Relaxed structures from a DFT study of O at the Σ3 (110) twist grain boundary in bcc Mo

They can include metastable forms and reference structures, such as a clean host or a free molecule. Learned potentials proposed many of the starting structures, and made any amorphous part.

A periodic cell (Mo156O), relaxed in r2SCAN with the first 24 atoms held:
157
Lattice="7.7178 5.4573 0 -7.7178 5.4573 0 -1.2939 -1.0299 29.1011" pbc="T T T"
Mo -3.859 4.106 0.008
Mo 3.859 4.106 0.008
Mo -3.859 6.834 0.008
Mo 3.859 6.834 0.008
Mo -1.278 2.285 0.075
Mo 1.276 3.164 0.08
Mo -1.278 5.014 0.075
Mo 6.44 5.014 0.075
Mo -6.442 5.892 0.08
Mo 1.276 5.893 0.08
Mo -1.278 7.742 0.075
Mo 1.276 8.621 0.08
Mo -3.873 1.317 26.81
Mo 1.288 2.204 26.816
Mo -3.873 4.046 26.81
Mo 3.845 4.046 26.81
Mo -6.43 4.932 26.816
Mo 1.288 4.933 26.816
Mo -3.873 6.774 26.81
Mo 1.288 7.661 26.816
Mo -1.293 0.379 26.88
Mo -1.293 3.108 26.88
Mo -1.293 5.836 26.88
Mo -1.293 8.565 26.88
Mo -0.005 1.361 2.281
Mo 2.57 2.275 2.268
Mo -2.578 3.179 2.267
Mo -0.005 4.09 2.282
Mo -5.148 5.003 2.267
Mo 2.57 5.003 2.268
Mo -2.579 5.908 2.268
Mo 5.14 5.908 2.268
Mo -0.005 6.818 2.281
Mo 2.571 7.733 2.269
Mo -2.578 8.637 2.267
Mo -0.004 9.547 2.281
Mo -1.297 2.273 4.493
Mo 1.278 3.177 4.492
Mo -3.867 4.09 4.489
Mo 3.849 4.091 4.487
Mo -1.296 5.002 4.493
Mo 6.421 5.002 4.492
Mo -6.438 5.906 4.492
Mo 1.279 5.906 4.492
Mo -3.869 6.818 4.484
Mo 3.849 6.818 4.486
Mo -1.297 7.731 4.493
Mo 1.278 8.634 4.492
Mo -0.015 1.358 6.716
Mo 2.563 2.269 6.718
Mo -2.591 3.178 6.715
Mo -0.015 4.089 6.717
Mo -5.156 4.997 6.717
Mo 2.56 4.997 6.717
Mo -2.589 5.907 6.719
Mo 5.128 5.909 6.718
Mo -0.015 6.817 6.718
Mo 2.561 7.727 6.719
Mo -2.591 8.635 6.716
Mo -0.013 9.547 6.716
Mo -1.307 2.272 8.943
Mo 1.266 3.172 8.937
Mo -3.875 4.091 8.947
Mo 3.839 4.088 8.949
Mo -1.308 5.002 8.939
Mo 6.404 4.991 8.936
Mo -6.449 5.901 8.939
Mo 1.267 5.908 8.94
Mo -3.873 6.817 8.947
Mo -1.309 7.731 8.941
Mo 1.268 8.634 8.942
Mo 3.838 6.815 8.95
Mo -0.037 1.334 11.126
Mo 2.552 2.262 11.165
Mo -2.593 3.177 11.164
Mo -0.016 4.093 11.159
Mo -5.161 4.996 11.17
Mo 2.548 4.998 11.161
Mo -2.595 5.908 11.173
Mo 5.119 5.9 11.168
Mo -0.027 6.829 11.152
Mo 2.562 7.737 11.168
Mo -2.601 8.64 11.185
Mo -0.021 9.545 11.158
Mo 1.19 3.028 13.272
Mo 1.248 5.978 13.332
Mo -1.301 2.264 13.356
Mo -3.861 4.086 13.446
Mo 3.861 4.09 13.446
Mo -1.295 5.02 13.369
Mo 6.418 5.011 13.37
Mo -6.45 5.868 13.371
Mo -3.872 6.806 13.445
Mo 3.865 6.848 13.434
Mo -1.299 7.752 13.378
Mo 1.265 8.627 13.376
O 1.92 4.395 14.572
Mo 0.006 1.324 15.681
Mo -2.56 2.251 15.746
Mo -0.005 4.069 15.68
Mo -0.012 6.827 15.691
Mo -0.003 9.52 15.681
Mo 2.659 2.993 15.842
Mo -5.131 3.135 15.754
Mo -2.565 4.963 15.752
Mo 5.152 4.971 15.755
Mo -5.133 5.833 15.76
Mo 2.611 5.953 15.804
Mo -2.564 7.676 15.764
Mo -1.263 3.141 17.943
Mo -1.269 0.408 17.955
Mo 1.299 2.224 17.959
Mo -3.845 4.046 17.967
Mo 3.869 4.05 17.963
Mo -6.422 4.957 17.957
Mo 1.306 4.959 17.966
Mo -1.267 5.858 17.958
Mo -3.828 6.749 17.996
Mo 3.883 6.789 17.976
Mo 1.288 7.698 17.961
Mo -1.272 8.592 17.962
Mo 0.006 1.314 20.172
Mo -2.555 2.229 20.181
Mo -5.134 3.131 20.179
Mo 2.585 3.127 20.181
Mo 0.012 4.043 20.171
Mo -2.552 4.946 20.184
Mo 5.161 4.956 20.181
Mo -5.135 5.856 20.181
Mo 2.584 5.862 20.18
Mo 0.012 6.77 20.169
Mo -2.558 7.684 20.178
Mo 0.007 9.503 20.175
Mo -1.28 0.397 22.408
Mo -3.851 1.312 22.403
Mo 1.287 2.215 22.403
Mo -1.279 3.126 22.411
Mo -3.854 4.042 22.405
Mo 3.866 4.04 22.404
Mo -6.43 4.944 22.404
Mo 1.289 4.944 22.404
Mo -1.281 5.856 22.409
Mo -3.851 6.768 22.406
Mo 1.289 7.673 22.402
Mo -1.279 8.583 22.411
Mo -0.001 1.308 24.624
Mo -2.571 2.21 24.622
Mo -5.146 3.126 24.612
Mo 2.571 3.126 24.611
Mo -7.721 4.036 24.621
Mo -0.001 4.037 24.623
Mo -2.57 4.939 24.623
Mo 5.147 4.939 24.623
Mo -5.147 5.855 24.611
Mo 2.57 5.855 24.611
Mo -0.002 6.764 24.623
Mo -2.571 7.668 24.623

A periodic cell (Mo156O), relaxed in r2SCAN with the first 24 atoms held:
157
Lattice="7.7178 5.4573 0 -7.7178 5.4573 0 -1.2939 -1.0299 29.1011" pbc="T T T"
Mo -3.859 4.106 0.008
Mo 3.859 4.106 0.008
Mo -3.859 6.834 0.008
Mo 3.859 6.834 0.008
Mo -1.278 2.285 0.075
Mo 1.276 3.164 0.08
Mo -1.278 5.014 0.075
Mo 6.44 5.014 0.075
Mo -6.442 5.892 0.08
Mo 1.276 5.893 0.08
Mo -1.278 7.742 0.075
Mo 1.276 8.621 0.08
Mo -3.873 1.317 26.81
Mo 1.288 2.204 26.816
Mo -3.873 4.046 26.81
Mo 3.845 4.046 26.81
Mo -6.43 4.932 26.816
Mo 1.288 4.933 26.816
Mo -3.873 6.774 26.81
Mo 1.288 7.661 26.816
Mo -1.293 0.379 26.88
Mo -1.293 3.108 26.88
Mo -1.293 5.836 26.88
Mo -1.293 8.565 26.88
Mo -0.015 1.399 2.281
Mo 2.56 2.313 2.268
Mo -2.589 3.219 2.268
Mo -0.014 4.127 2.28
Mo -5.157 5.043 2.268
Mo 2.561 5.042 2.268
Mo -2.589 5.947 2.267
Mo 5.129 5.946 2.268
Mo -0.015 6.856 2.28
Mo 2.561 7.77 2.268
Mo -2.588 8.676 2.268
Mo -0.014 9.585 2.28
Mo -1.316 2.348 4.491
Mo 1.26 3.251 4.491
Mo -3.887 4.162 4.486
Mo 3.831 4.162 4.486
Mo -1.317 5.076 4.491
Mo 6.402 5.076 4.492
Mo -6.458 5.979 4.492
Mo 1.26 5.979 4.492
Mo -3.887 6.891 4.485
Mo 3.832 6.892 4.486
Mo -1.316 7.804 4.491
Mo 1.26 8.708 4.492
Mo -0.045 1.469 6.716
Mo 2.532 2.378 6.718
Mo -2.618 3.289 6.715
Mo -0.045 4.197 6.717
Mo -5.185 5.107 6.718
Mo 2.532 5.111 6.716
Mo -2.617 6.017 6.713
Mo 5.101 6.018 6.713
Mo -0.044 6.928 6.719
Mo 2.533 7.835 6.719
Mo -2.617 8.748 6.713
Mo -0.044 9.654 6.717
Mo -1.344 2.417 8.945
Mo 1.222 3.328 8.931
Mo -3.918 4.23 8.947
Mo 3.801 4.237 8.938
Mo -1.346 5.145 8.947
Mo 6.378 5.151 8.941
Mo -6.492 6.049 8.934
Mo 1.223 6.047 8.938
Mo -3.919 6.965 8.937
Mo 3.802 6.962 8.947
Mo -1.344 7.873 8.945
Mo 1.228 8.78 8.94
Mo 2.482 2.461 11.129
Mo -2.627 8.837 11.149
Mo -0.075 1.548 11.158
Mo -2.65 3.36 11.179
Mo -0.081 4.28 11.175
Mo -5.215 5.175 11.166
Mo 2.502 5.174 11.162
Mo -2.647 6.091 11.155
Mo 5.081 6.087 11.166
Mo -0.069 6.997 11.162
Mo 2.497 7.884 11.155
Mo -0.064 9.724 11.155
Mo -3.989 7.15 13.275
Mo -1.343 2.513 13.403
Mo 1.199 3.391 13.382
Mo -3.975 4.166 13.374
Mo 3.794 4.277 13.394
Mo -1.343 5.263 13.398
Mo 6.377 5.257 13.393
Mo -6.516 6.107 13.37
Mo 1.208 6.095 13.393
Mo 3.796 6.967 13.395
Mo -1.319 8.006 13.39
Mo 1.226 8.815 13.386
O -3.372 5.738 14.574
Mo -0.022 1.192 15.724
Mo -2.597 2.024 15.739
Mo -5.172 2.915 15.748
Mo 2.54 2.96 15.733
Mo 0.007 3.901 15.744
Mo 5.115 4.773 15.73
Mo -5.186 5.645 15.704
Mo 2.541 5.665 15.731
Mo -0.036 6.665 15.716
Mo -2.613 7.563 15.743
Mo -0.019 9.392 15.711
Mo -2.481 4.603 15.914
Mo -1.306 8.457 17.946
Mo -1.3 0.263 17.955
Mo 1.282 2.072 17.955
Mo -1.263 2.954 18.016
Mo -3.879 3.879 17.98
Mo 3.839 3.898 17.957
Mo -6.449 4.814 17.95
Mo 1.273 4.817 17.963
Mo -1.3 5.728 17.97
Mo -3.863 6.614 17.966
Mo 3.848 6.614 17.963
Mo 1.265 7.542 17.958
Mo -0.001 1.188 20.189
Mo -2.581 2.104 20.188
Mo -5.161 3.015 20.179
Mo 2.565 3.015 20.168
Mo -0.006 3.93 20.177
Mo -2.578 4.836 20.192
Mo 5.138 4.836 20.178
Mo -5.152 5.746 20.175
Mo 2.562 5.746 20.176
Mo -0.011 6.665 20.177
Mo -2.581 7.572 20.179
Mo -0.011 9.391 20.178
Mo -1.296 0.324 22.411
Mo 1.276 2.14 22.405
Mo -1.292 3.05 22.413
Mo -3.867 3.964 22.406
Mo 3.853 3.965 22.402
Mo -6.44 4.865 22.407
Mo 1.277 4.867 22.406
Mo -1.294 5.782 22.411
Mo -3.866 6.695 22.404
Mo 3.851 6.692 22.405
Mo 1.276 7.596 22.402
Mo -1.294 8.511 22.408
Mo -0.008 1.268 24.624
Mo -2.578 2.171 24.624
Mo -5.154 3.086 24.614
Mo 2.564 3.085 24.613
Mo -7.727 3.997 24.622
Mo -0.009 3.998 24.624
Mo -2.578 4.9 24.623
Mo 5.14 4.9 24.624
Mo -5.154 5.816 24.612
Mo 2.563 5.814 24.609
Mo -0.01 6.726 24.624
Mo -2.578 7.629 24.623

A periodic cell (Mo156O), relaxed in r2SCAN with the first 24 atoms held:
157
Lattice="7.7178 5.4573 0 -7.7178 5.4573 0 -1.2939 -1.0299 29.1011" pbc="T T T"
Mo -3.859 4.106 0.008
Mo 3.859 4.106 0.008
Mo -3.859 6.834 0.008
Mo 3.859 6.834 0.008
Mo -1.278 2.285 0.075
Mo 1.276 3.164 0.08
Mo -1.278 5.014 0.075
Mo 6.44 5.014 0.075
Mo -6.442 5.892 0.08
Mo 1.276 5.893 0.08
Mo -1.278 7.742 0.075
Mo 1.276 8.621 0.08
Mo -3.873 1.317 26.81
Mo 1.288 2.204 26.816
Mo -3.873 4.046 26.81
Mo 3.845 4.046 26.81
Mo -6.43 4.932 26.816
Mo 1.288 4.933 26.816
Mo -3.873 6.774 26.81
Mo 1.288 7.661 26.816
Mo -1.293 0.379 26.88
Mo -1.293 3.108 26.88
Mo -1.293 5.836 26.88
Mo -1.293 8.565 26.88
Mo 0 1.396 2.281
Mo 2.575 2.312 2.267
Mo -2.574 3.216 2.269
Mo 0 4.125 2.279
Mo -5.143 5.039 2.268
Mo 2.575 5.041 2.268
Mo -2.574 5.945 2.268
Mo 5.143 5.944 2.267
Mo -0.001 6.853 2.281
Mo 2.575 7.769 2.267
Mo -2.574 8.673 2.268
Mo 0 9.583 2.28
Mo -1.287 2.344 4.49
Mo 1.287 3.247 4.49
Mo -3.86 4.159 4.486
Mo 3.859 4.159 4.485
Mo -1.289 5.072 4.494
Mo 6.431 5.071 4.492
Mo -6.43 5.976 4.49
Mo 1.288 5.976 4.49
Mo -3.859 6.887 4.485
Mo 3.859 6.888 4.486
Mo -1.287 7.802 4.491
Mo 1.287 8.704 4.491
Mo -0.003 1.464 6.715
Mo 2.576 2.375 6.715
Mo -2.575 3.285 6.717
Mo -0.002 4.194 6.716
Mo -5.143 5.1 6.716
Mo 2.573 5.101 6.717
Mo -2.574 6.014 6.713
Mo 5.145 6.016 6.713
Mo -0.001 6.921 6.719
Mo 2.574 7.829 6.719
Mo -2.575 8.74 6.715
Mo -0.001 9.649 6.716
Mo -1.294 2.41 8.942
Mo 1.284 3.321 8.932
Mo -3.862 4.217 8.942
Mo 3.866 4.237 8.931
Mo -1.29 5.135 8.946
Mo 6.431 5.136 8.945
Mo -6.432 6.046 8.928
Mo 1.285 6.047 8.942
Mo 3.856 6.95 8.942
Mo -3.858 6.952 8.942
Mo 1.284 8.768 8.941
Mo -1.286 7.867 8.951
Mo -0.012 1.546 11.143
Mo 2.602 2.471 11.111
Mo -2.586 3.339 11.17
Mo -0.005 4.267 11.16
Mo -5.15 5.155 11.154
Mo 2.565 5.162 11.169
Mo -2.578 6.067 11.162
Mo 5.136 6.067 11.176
Mo -0.014 6.983 11.168
Mo 2.558 7.881 11.179
Mo -2.569 8.811 11.17
Mo 0.001 9.724 11.156
Mo -6.334 6.272 13.206
Mo -1.303 2.509 13.379
Mo 1.269 3.399 13.384
Mo -3.891 4.216 13.407
Mo 3.845 4.231 13.401
Mo -1.31 5.221 13.398
Mo 6.4 5.242 13.424
Mo 1.264 6.105 13.394
Mo 3.846 6.947 13.415
Mo -3.845 6.984 13.381
Mo -1.309 7.925 13.393
Mo 1.257 8.777 13.378
O -7.206 5.146 14.566
Mo -2.629 2.059 15.738
Mo -5.179 2.865 15.735
Mo 2.519 2.906 15.723
Mo -0.058 3.907 15.732
Mo -2.648 4.776 15.731
Mo -5.203 5.612 15.725
Mo 2.521 5.62 15.733
Mo -0.061 6.596 15.735
Mo -2.655 7.479 15.741
Mo -0.114 1.259 15.755
Mo 5.065 4.766 15.752
Mo -0.119 9.178 15.847
Mo 1.217 2.06 17.948
Mo -3.934 6.598 17.949
Mo -1.348 0.245 17.957
Mo -1.356 2.994 17.972
Mo -3.92 3.881 17.961
Mo 3.792 3.872 17.965
Mo -6.502 4.786 17.97
Mo 1.226 4.789 17.961
Mo -1.348 5.704 17.964
Mo 3.801 6.609 17.968
Mo 1.239 7.498 17.977
Mo -1.369 8.417 17.995
Mo -0.054 1.192 20.172
Mo -2.624 2.098 20.179
Mo -5.196 3.006 20.175
Mo 2.522 3.005 20.176
Mo -0.053 3.917 20.173
Mo -2.629 4.832 20.182
Mo 5.093 4.829 20.184
Mo -5.199 5.733 20.173
Mo 2.525 5.728 20.181
Mo -0.053 6.643 20.181
Mo -2.63 7.55 20.189
Mo -0.055 9.371 20.182
Mo -1.322 0.317 22.409
Mo 1.248 2.133 22.404
Mo -1.323 3.046 22.409
Mo -3.894 3.957 22.402
Mo 3.823 3.958 22.404
Mo -6.47 4.862 22.406
Mo 1.248 4.861 22.407
Mo -1.321 5.771 22.411
Mo -3.896 6.687 22.404
Mo 3.823 6.687 22.403
Mo 1.248 7.589 22.407
Mo -1.323 8.503 22.41
Mo -0.024 1.265 24.624
Mo -2.593 2.167 24.622
Mo -5.169 3.082 24.611
Mo 2.548 3.082 24.612
Mo -7.742 3.994 24.625
Mo -0.024 3.993 24.624
Mo -2.593 4.896 24.622
Mo 5.126 4.897 24.622
Mo -5.17 5.81 24.612
Mo 2.549 5.81 24.61
Mo -0.024 6.722 24.624
Mo -2.593 7.625 24.623

A periodic cell (Mo156O), relaxed in r2SCAN with the first 24 atoms held:
157
Lattice="7.7178 5.4573 0 -7.7178 5.4573 0 -1.2939 -1.0299 29.1011" pbc="T T T"
Mo -3.859 4.106 0.008
Mo 3.859 4.106 0.008
Mo -3.859 6.834 0.008
Mo 3.859 6.834 0.008
Mo -1.278 2.285 0.075
Mo 1.276 3.164 0.08
Mo -1.278 5.014 0.075
Mo 6.44 5.014 0.075
Mo -6.442 5.892 0.08
Mo 1.276 5.893 0.08
Mo -1.278 7.742 0.075
Mo 1.276 8.621 0.08
Mo -3.873 1.317 26.81
Mo 1.288 2.204 26.816
Mo -3.873 4.046 26.81
Mo 3.845 4.046 26.81
Mo -6.43 4.932 26.816
Mo 1.288 4.933 26.816
Mo -3.873 6.774 26.81
Mo 1.288 7.661 26.816
Mo -1.293 0.379 26.88
Mo -1.293 3.108 26.88
Mo -1.293 5.836 26.88
Mo -1.293 8.565 26.88
Mo -0.001 1.365 2.285
Mo 2.574 2.28 2.269
Mo -2.574 3.183 2.272
Mo -0.001 4.093 2.283
Mo -5.144 5.008 2.273
Mo 2.574 5.007 2.272
Mo -2.574 5.911 2.268
Mo 5.144 5.912 2.269
Mo 0 6.82 2.285
Mo 2.574 7.737 2.269
Mo -2.574 8.64 2.273
Mo -0.001 9.55 2.281
Mo -1.29 2.282 4.496
Mo 1.286 3.185 4.496
Mo -3.86 4.096 4.489
Mo 3.857 4.099 4.488
Mo -1.29 5.009 4.497
Mo 6.428 5.01 4.498
Mo -6.433 5.913 4.492
Mo 1.286 5.913 4.495
Mo -3.861 6.826 4.493
Mo 3.857 6.826 4.492
Mo -1.289 7.738 4.493
Mo 1.286 8.641 4.496
Mo -0.002 1.374 6.726
Mo 2.573 2.281 6.721
Mo -2.577 3.191 6.727
Mo -0.003 4.1 6.724
Mo -5.145 5.007 6.724
Mo 2.57 5.008 6.729
Mo -2.579 5.92 6.72
Mo 5.139 5.923 6.721
Mo -0.005 6.825 6.727
Mo 2.57 7.736 6.724
Mo -2.58 8.651 6.722
Mo -0.004 9.557 6.719
Mo -3.864 4.099 8.947
Mo 3.852 4.107 8.948
Mo 6.426 5.021 8.948
Mo -6.436 5.916 8.936
Mo -3.863 6.83 8.939
Mo -1.293 7.746 8.939
Mo 1.281 8.641 8.948
Mo -1.294 2.292 8.952
Mo 1.273 3.197 8.953
Mo -1.288 5.01 8.957
Mo 1.28 5.914 8.953
Mo 3.852 6.83 8.966
Mo 2.574 2.265 11.143
Mo -2.588 5.942 11.15
Mo -0.008 9.566 11.137
Mo 0 1.363 11.161
Mo -2.594 3.209 11.197
Mo -0.01 4.105 11.177
Mo -5.146 5.002 11.171
Mo 2.57 4.999 11.199
Mo 5.141 5.942 11.169
Mo -0.016 6.851 11.171
Mo 2.561 7.73 11.164
Mo -2.586 8.666 11.168
Mo -1.281 2.3 13.386
Mo 1.536 2.894 13.432
Mo -3.91 4.052 13.441
O -0.05 4.068 13.433
Mo 3.895 4.11 13.437
Mo 6.415 5.09 13.378
Mo -6.474 5.821 13.354
Mo 1.279 5.952 13.382
Mo 3.836 6.817 13.438
Mo -1.262 7.895 13.361
Mo 1.289 8.61 13.377
Mo -1.517 5.395 13.485
Mo -3.87 6.791 13.5
Mo 0.009 1.293 15.703
Mo -2.584 2.188 15.733
Mo -0.004 4.03 15.715
Mo -5.157 5.844 15.74
Mo -0.006 6.776 15.709
Mo -2.573 7.644 15.73
Mo -0.002 9.495 15.695
Mo -5.149 3.095 15.763
Mo 2.614 3.126 15.808
Mo -2.625 4.909 15.793
Mo 5.145 4.931 15.756
Mo 2.579 5.83 15.754
Mo -1.276 3.11 17.936
Mo -6.436 4.936 17.95
Mo 1.266 4.934 17.941
Mo -1.288 8.566 17.949
Mo -1.286 0.382 17.953
Mo 1.284 2.202 17.962
Mo -3.866 4.012 17.964
Mo 3.864 4.024 17.969
Mo -1.291 5.842 17.959
Mo -3.859 6.747 17.967
Mo 3.858 6.747 17.965
Mo 1.279 7.662 17.953
Mo -0.007 1.296 20.166
Mo -2.575 2.207 20.177
Mo -5.152 3.112 20.172
Mo 2.566 3.117 20.171
Mo -0.006 4.024 20.167
Mo -2.571 4.931 20.171
Mo 5.147 4.934 20.173
Mo -5.149 5.839 20.171
Mo 2.568 5.84 20.176
Mo -0.004 6.751 20.168
Mo -2.574 7.664 20.173
Mo -0.005 9.481 20.168
Mo -1.289 0.386 22.407
Mo -3.862 1.3 22.398
Mo 1.279 2.202 22.4
Mo -1.291 3.114 22.406
Mo -3.864 4.029 22.402
Mo 3.857 4.027 22.402
Mo -6.44 4.932 22.401
Mo 1.279 4.932 22.4
Mo -1.291 5.845 22.406
Mo -3.862 6.757 22.4
Mo 1.278 7.66 22.4
Mo -1.29 8.573 22.408
Mo -0.007 1.302 24.621
Mo -2.575 2.205 24.62
Mo -5.152 3.119 24.607
Mo 2.566 3.119 24.609
Mo -7.726 4.03 24.621
Mo -0.007 4.03 24.62
Mo -2.576 4.934 24.621
Mo 5.142 4.934 24.619
Mo -5.152 5.849 24.61
Mo 2.565 5.849 24.609
Mo -0.008 6.759 24.622
Mo -2.576 7.662 24.621

A periodic cell (Mo156O), relaxed in r2SCAN with the first 24 atoms held:
157
Lattice="7.7178 5.4573 0 -7.7178 5.4573 0 -1.2939 -1.0299 29.1011" pbc="T T T"
Mo -3.859 4.106 0.008
Mo 3.859 4.106 0.008
Mo -3.859 6.834 0.008
Mo 3.859 6.834 0.008
Mo -1.278 2.285 0.075
Mo 1.276 3.164 0.08
Mo -1.278 5.014 0.075
Mo 6.44 5.014 0.075
Mo -6.442 5.892 0.08
Mo 1.276 5.893 0.08
Mo -1.278 7.742 0.075
Mo 1.276 8.621 0.08
Mo -3.873 1.317 26.81
Mo 1.288 2.204 26.816
Mo -3.873 4.046 26.81
Mo 3.845 4.046 26.81
Mo -6.43 4.932 26.816
Mo 1.288 4.933 26.816
Mo -3.873 6.774 26.81
Mo 1.288 7.661 26.816
Mo -1.293 0.379 26.88
Mo -1.293 3.108 26.88
Mo -1.293 5.836 26.88
Mo -1.293 8.565 26.88
Mo 0.005 1.371 2.28
Mo 2.58 2.286 2.267
Mo -2.569 3.19 2.268
Mo 0.005 4.1 2.28
Mo -5.139 5.015 2.266
Mo 2.579 5.014 2.267
Mo -2.569 5.919 2.267
Mo 5.148 5.919 2.268
Mo 0.005 6.828 2.28
Mo 2.579 7.743 2.266
Mo -2.569 8.648 2.268
Mo 0.005 9.557 2.281
Mo -1.278 2.294 4.491
Mo 1.297 3.198 4.49
Mo -3.85 4.109 4.484
Mo 3.868 4.109 4.485
Mo -1.278 5.023 4.491
Mo 6.439 5.024 4.491
Mo -6.42 5.927 4.489
Mo 1.297 5.926 4.49
Mo -3.85 6.839 4.484
Mo 3.868 6.838 4.485
Mo -1.279 7.752 4.491
Mo 1.297 8.655 4.489
Mo 0.013 1.391 6.715
Mo 2.589 2.3 6.716
Mo -2.561 3.21 6.713
Mo 0.013 4.118 6.716
Mo -5.129 5.028 6.715
Mo 2.588 5.027 6.716
Mo -2.561 5.939 6.712
Mo 5.156 5.938 6.712
Mo 0.013 6.848 6.715
Mo 2.589 7.755 6.716
Mo -2.561 8.669 6.712
Mo 0.013 9.577 6.714
Mo -1.269 2.31 8.943
Mo 1.305 3.218 8.939
Mo -3.839 4.124 8.938
Mo 3.877 4.129 8.944
Mo -1.267 5.04 8.941
Mo 6.45 5.04 8.941
Mo -6.414 5.945 8.933
Mo 1.304 5.943 8.938
Mo -3.841 6.857 8.941
Mo 3.876 6.853 8.942
Mo -1.267 7.768 8.939
Mo 1.305 8.672 8.937
Mo -5.124 5.041 11.145
Mo -2.55 5.954 11.149
Mo 0.022 1.42 11.156
Mo 2.596 2.32 11.158
Mo -2.554 3.218 11.161
Mo 0.023 4.142 11.161
Mo 2.593 5.045 11.168
Mo 5.164 5.951 11.171
Mo 0.025 6.87 11.155
Mo 2.589 7.765 11.159
Mo -2.547 8.685 11.153
Mo 0.022 9.599 11.154
Mo -3.81 4.094 13.341
Mo -6.426 5.969 13.321
Mo -1.249 7.812 13.345
Mo -1.24 2.346 13.386
Mo 1.309 3.244 13.394
Mo 3.881 4.095 13.417
Mo -1.253 5.08 13.356
Mo 6.447 5.08 13.365
Mo 1.298 5.967 13.385
Mo 3.875 6.831 13.418
Mo -3.818 6.859 13.376
Mo 1.305 8.695 13.376
Mo -5.08 5.319 15.432
Mo 0.005 1.257 15.671
Mo -2.559 2.09 15.721
Mo -5.136 2.843 15.717
Mo 2.591 3.005 15.729
Mo -0.014 4.003 15.694
Mo -2.551 4.802 15.714
Mo 5.135 4.848 15.727
Mo 2.572 5.658 15.738
Mo -0.013 6.706 15.683
Mo -2.576 7.556 15.696
Mo -0.036 9.418 15.674
O -5.742 6.696 16.698
Mo -3.883 3.939 17.932
Mo -6.45 4.829 17.941
Mo -3.868 6.686 17.926
Mo -1.312 8.513 17.933
Mo -1.308 0.324 17.954
Mo -1.33 3.063 17.97
Mo 3.847 3.964 17.963
Mo 1.256 4.893 17.967
Mo -1.321 5.791 17.953
Mo 3.846 6.671 17.965
Mo 1.252 7.607 17.96
Mo 1.142 2.312 18.14
Mo -0.037 1.254 20.195
Mo -2.603 2.175 20.18
Mo -5.165 3.074 20.168
Mo 2.552 3.087 20.198
Mo -0.063 4.04 20.227
Mo -2.609 4.905 20.171
Mo 5.128 4.893 20.178
Mo -5.176 5.806 20.17
Mo 2.549 5.811 20.18
Mo -0.03 6.724 20.172
Mo -2.597 7.621 20.162
Mo -0.022 9.445 20.156
Mo -1.308 0.362 22.411
Mo -3.879 1.278 22.405
Mo 1.258 2.186 22.413
Mo -1.312 3.096 22.414
Mo -3.883 4.01 22.397
Mo 3.846 4.006 22.407
Mo -6.453 4.906 22.403
Mo 1.262 4.916 22.412
Mo -1.319 5.837 22.421
Mo -3.879 6.736 22.402
Mo 1.26 7.643 22.402
Mo -1.306 8.551 22.413
Mo -0.017 1.29 24.625
Mo -2.587 2.195 24.625
Mo -5.161 3.108 24.61
Mo 2.557 3.108 24.615
Mo -7.735 4.019 24.622
Mo -0.019 4.022 24.626
Mo -2.586 4.923 24.623
Mo 5.131 4.924 24.622
Mo -5.163 5.837 24.611
Mo 2.557 5.839 24.613
Mo -0.015 6.749 24.626
Mo -2.586 7.653 24.625
